Relaxed structures from a DFT study of one Ar atom in organosilicate glass (SiCOH) with two methyl groups to three Si (modelled as Si27C18O45H54)

They can include metastable forms, forms that only their symmetry keeps from distorting, and reference structures, such as a clean host or a free molecule. Many lattices were held, and may come from another functional. Learned potentials proposed many of the starting structures, and made any amorphous part.

A cell of the film with one added Ar (1 Ar, 18 C, 54 H, 45 O and 27 Si atoms), relaxed in r2SCAN+rVV10:
145
Lattice="12.0639 -0.3809 0.3076 -0.384 12.4813 -0.1706 0.303 -0.1637 11.7878" pbc="T T T"
H 4.961 11.066 0.189
Si 6.741 0.637 0.316
O 5.469 1.638 0.276
Si 3.958 2.223 0.282
H 10.921 2.452 0.28
C 11.892 2.952 0.333
H 6.692 10.69 0.279
H 0.503 2.678 0.59
Si 7.499 5.044 0.633
O 8.867 8.95 0.589
C 5.918 11.393 0.607
O 11.638 11.788 0.623
O 2.93 1.081 0.82
O 2.262 8.009 0.829
O 0.244 9.68 0.892
O 1.227 5.58 0.966
Si 11.783 4.614 1.112
O 8.098 6.466 1.093
O 8.4 3.796 1.19
O 6.038 4.893 1.308
O 7.81 1.189 1.412
O 3.875 3.412 1.387
Si 0.051 11.167 1.501
O 3.726 6.027 1.623
Si 2.236 6.627 1.658
H 5.857 11.3 1.696
Si 8.551 7.869 1.773
Si 4.597 4.721 1.977
O 1.472 11.678 2.093
Si 8.337 2.498 2.157
H 10.879 7.339 2.311
Si 2.594 0.645 2.359
O 11.099 4.571 2.591
O 7.289 8.515 2.6
O 9.843 2.253 2.736
C 9.985 7.609 2.877
O 1.549 1.715 3.011
O 11.014 10.789 2.979
H 4.839 1.33 3.109
H 4.244 12.054 3.081
O 1.778 6.873 3.185
C 4.129 0.538 3.375
O 7.386 2.795 3.446
H 10.213 8.524 3.424
Si 10.566 3.438 3.61
O 4.716 4.554 3.591
H 9.793 6.811 3.6
O 5.749 6.906 4
H 8.917 0.025 4.09
Si 6.638 8.261 4.051
H 8.277 10.773 4.141
H 3.9 0.665 4.435
Si 0.685 1.931 4.378
O 3.005 8.921 4.351
O 11.777 2.836 4.469
Si 1.85 7.782 4.506
O 5.621 9.467 4.452
Si 10.625 11.359 4.457
C 8.814 11.643 4.532
O 9.411 4.037 4.599
Si 5.5 5.464 4.678
O 0.413 8.455 4.739
Si 7.866 3.523 4.832
O 11.836 0.238 4.949
O 6.917 4.811 5.08
O 7.815 8.104 5.135
Si 4.236 9.401 5.316
H 2.472 3.077 5.605
O 11.097 10.27 5.56
H 2.942 11.447 5.61
H 8.482 11.804 5.562
C 1.763 2.273 5.831
O 2.257 6.863 5.796
O 4.606 5.626 6.017
H 4.652 11.755 5.959
H 2.331 1.389 6.139
Si 11.519 8.818 6.131
C 3.84 11.033 6.079
H 6.753 1.817 6.151
H 8.508 1.66 6.329
C 7.688 2.379 6.258
O 10.187 7.903 6.307
O 4.395 8.242 6.475
Si 8.589 8.067 6.559
H 1.155 2.59 6.686
Si 3.65 6.788 6.653
H 3.641 10.913 7.148
H 7.628 2.943 7.194
H 8.285 5.721 7.19
O 8.335 9.515 7.261
H 1.181 10.144 7.26
C 0.372 9.417 7.406
C 8.005 6.687 7.62
H 6.915 6.699 7.738
H 0.822 8.48 7.748
H 5.792 11.203 8.074
H 12.03 6.015 8.272
C 3.366 6.411 8.423
H 0.226 -0.04 8.506
H 2.999 5.388 8.546
H 11.795 9.411 8.516
H 5.585 9.497 8.501
H 10.728 1.734 8.597
H 9.09 2.401 8.566
H 8.463 6.77 8.61
Si 7.929 10.208 8.663
O 8.696 11.651 8.702
C 6.107 10.421 8.771
H 10.926 4.818 8.949
H 2.641 7.091 8.882
H 0.591 5.103 8.999
H 4.306 6.496 8.979
C 9.835 1.923 9.202
C 11.82 5.415 9.163
H 1.266 12.077 9.328
C 0.671 0.081 9.501
H 0.836 1.15 9.675
H 3.715 1.817 9.684
H 2.055 10.166 9.754
H 5.792 10.719 9.773
O 8.448 9.271 9.896
Si 9.208 0.374 9.967
H 10.105 2.63 9.994
H 4.544 3.348 10.009
H 8.675 4.857 10.129
H 7.008 5.438 10.154
H 7.347 3.704 10.342
C 3.794 2.648 10.393
H 2.831 3.168 10.424
O 10.252 7.407 10.402
H 3.533 9.415 10.36
O 7.743 0.591 10.637
C 7.696 4.712 10.595
Si 11.543 6.445 10.664
O 0.765 7.764 10.687
C 2.601 9.902 10.664
O 10.867 9.955 10.675
H 0.52 3.263 10.793
Si 9.685 8.858 10.85
Si 11.238 11.522 10.953
O 10.236 -0.104 11.143
H 2.854 10.825 11.198
Ar 5.745 7.802 11.329
Si 1.591 8.749 11.684
O 11.248 5.488 11.953

A cell of the film (18 C, 54 H, 45 O and 27 Si atoms), relaxed in r2SCAN+rVV10:
144
Lattice="12.0639 -0.3809 0.3076 -0.384 12.4813 -0.1706 0.303 -0.1637 11.7878" pbc="T T T"
H 4.933 11.102 0.201
Si 6.738 0.652 0.314
O 5.474 1.663 0.265
Si 3.963 2.248 0.298
H 10.91 2.49 0.275
C 11.884 2.98 0.335
H 6.66 10.697 0.271
H 0.489 2.696 0.586
O 8.875 8.971 0.611
C 5.901 11.412 0.608
O 11.633 11.809 0.642
Si 7.49 5.072 0.656
O 2.941 1.095 0.823
O 2.264 8.026 0.843
O 0.248 9.7 0.89
O 1.227 5.598 0.987
Si 11.783 4.638 1.124
O 8.092 6.492 1.119
O 8.405 3.814 1.168
O 7.807 1.207 1.408
O 3.888 3.416 1.425
O 6.051 4.899 1.37
Si 0.058 11.184 1.51
O 3.735 6.037 1.611
Si 2.247 6.643 1.669
H 5.85 11.32 1.697
Si 8.553 7.894 1.796
Si 4.596 4.736 2.007
Si 8.334 2.521 2.145
O 1.484 11.69 2.094
H 10.881 7.361 2.324
Si 2.604 0.657 2.363
O 11.092 4.592 2.601
O 7.294 8.547 2.624
O 9.837 2.273 2.729
C 9.989 7.626 2.896
O 1.557 1.728 3.012
O 11.03 10.798 2.997
H 4.861 1.321 3.102
H 4.236 12.051 3.107
O 1.811 6.888 3.203
C 4.138 0.547 3.381
O 7.382 2.827 3.432
H 10.219 8.538 3.449
Si 10.562 3.451 3.611
O 4.689 4.593 3.625
H 9.8 6.823 3.614
O 5.739 6.942 4.019
H 8.936 0.037 4.106
Si 6.641 8.289 4.073
H 8.291 10.789 4.184
H 3.909 0.698 4.439
Si 0.696 1.95 4.378
O 3.022 8.944 4.373
O 11.776 2.844 4.463
Si 1.871 7.8 4.522
O 5.634 9.501 4.487
Si 10.646 11.373 4.474
O 9.409 4.044 4.607
C 8.836 11.662 4.556
Si 5.498 5.499 4.698
O 0.431 8.47 4.746
Si 7.858 3.545 4.824
O 11.86 0.251 4.963
O 6.921 4.843 5.071
O 7.819 8.117 5.154
Si 4.244 9.431 5.344
H 2.467 3.132 5.592
O 11.12 10.287 5.578
H 2.937 11.47 5.625
H 8.514 11.839 5.587
C 1.773 2.317 5.826
O 2.274 6.884 5.815
H 4.643 11.791 5.979
H 2.357 1.445 6.138
H 6.706 1.861 6.139
O 4.629 5.661 6.052
Si 11.536 8.83 6.139
C 3.836 11.064 6.099
C 7.654 2.399 6.246
H 8.457 1.659 6.311
O 10.203 7.915 6.304
O 4.4 8.275 6.507
Si 8.608 8.07 6.57
H 1.16 2.629 6.679
Si 3.662 6.818 6.682
H 7.611 2.96 7.184
H 8.368 5.72 7.184
H 3.634 10.948 7.168
O 8.356 9.512 7.285
H 1.2 10.138 7.277
C 0.384 9.42 7.419
C 8.05 6.672 7.618
H 6.96 6.643 7.726
H 0.822 8.478 7.763
H 5.808 11.207 8.057
H 12.015 6.034 8.281
H 0.252 -0.02 8.527
H 9.107 2.374 8.508
C 3.367 6.437 8.45
H 11.807 9.421 8.526
H 5.595 9.51 8.508
H 3.01 5.409 8.566
H 8.497 6.763 8.612
H 10.764 1.776 8.666
Si 7.939 10.217 8.678
O 8.713 11.658 8.712
C 6.118 10.436 8.768
H 2.632 7.107 8.904
H 10.92 4.836 8.971
H 0.588 5.126 9.005
H 4.302 6.527 9.015
C 9.825 1.943 9.205
C 11.814 5.436 9.175
H 1.276 12.065 9.357
C 0.692 0.09 9.525
H 0.877 1.155 9.704
H 3.721 1.886 9.696
H 2.129 10.136 9.736
H 5.797 10.752 9.763
O 8.439 9.287 9.924
Si 9.213 0.389 9.971
H 10.015 2.678 9.995
H 4.526 3.422 10.053
H 8.602 4.924 10.128
H 6.961 5.568 10.23
H 7.237 3.814 10.335
C 3.787 2.702 10.422
O 10.257 7.433 10.419
H 3.586 9.425 10.437
H 2.817 3.206 10.466
O 7.744 0.594 10.636
C 7.632 4.796 10.618
Si 11.548 6.47 10.675
O 0.775 7.785 10.69
C 2.634 9.908 10.679
O 10.862 9.981 10.688
H 0.514 3.298 10.796
Si 9.684 8.881 10.87
Si 11.242 11.545 10.968
O 10.246 -0.072 11.149
H 2.85 10.85 11.195
Si 1.601 8.766 11.691
O 11.253 5.518 11.969
